Relaxed structures: P-4m2 AlInAs2(001) [zincblende (100)] on C2/m Ga2O3(100)

2 cells of AlInAs2(001) on 2 of Ga2O3(100), with [110] along [001]; the film is strained by +3.8% and −0.8% in the plane and −1.6% along its normal. The learned potential PET-MAD placed the film on the substrate, for up to three pairs of terminations. DFT then relaxed up to 6 Å on each side of the interface, with the rest of the substrate held and the rest of the film rigid, and the same atoms of each slab alone.

The strained slab of P-4m2 AlInAs2(001) [zincblende (100)] alone (8 Al, 16 As and 8 In atoms), relaxed in r2SCAN+rVV10:
32
Lattice="0 5.807 0 -6.0793 0 0 0 0 34.56" pbc="T T F"
In -6.027 5.531 6.864
As -1.711 1.442 7.138
As -4.263 3.812 7.137
Al -2.988 5.532 8.536
Al -6.026 2.628 8.562
As -4.509 1.165 9.896
As -1.465 4.091 9.896
In -2.987 2.628 11.469
In -6.027 5.532 11.469
As -1.467 1.177 13.045
As -4.507 4.08 13.045
Al -6.027 2.628 14.372
Al -2.987 5.532 14.372
As -4.507 1.177 15.699
As -1.467 4.08 15.699
In -2.987 2.628 17.274
In -6.027 5.532 17.274
As -1.467 1.177 18.85
As -4.507 4.08 18.85
Al -6.027 2.628 20.177
Al -2.987 5.532 20.177
As -4.507 1.177 21.504
As -1.467 4.08 21.504
In -2.987 2.628 23.08
In -6.027 5.532 23.08
As -1.473 1.193 24.654
As -4.498 4.067 24.655
Al -6.028 2.631 26.013
Al -2.986 5.536 25.995
As -4.757 0.911 27.406
As -1.21 4.357 27.411
In -2.983 2.633 27.597
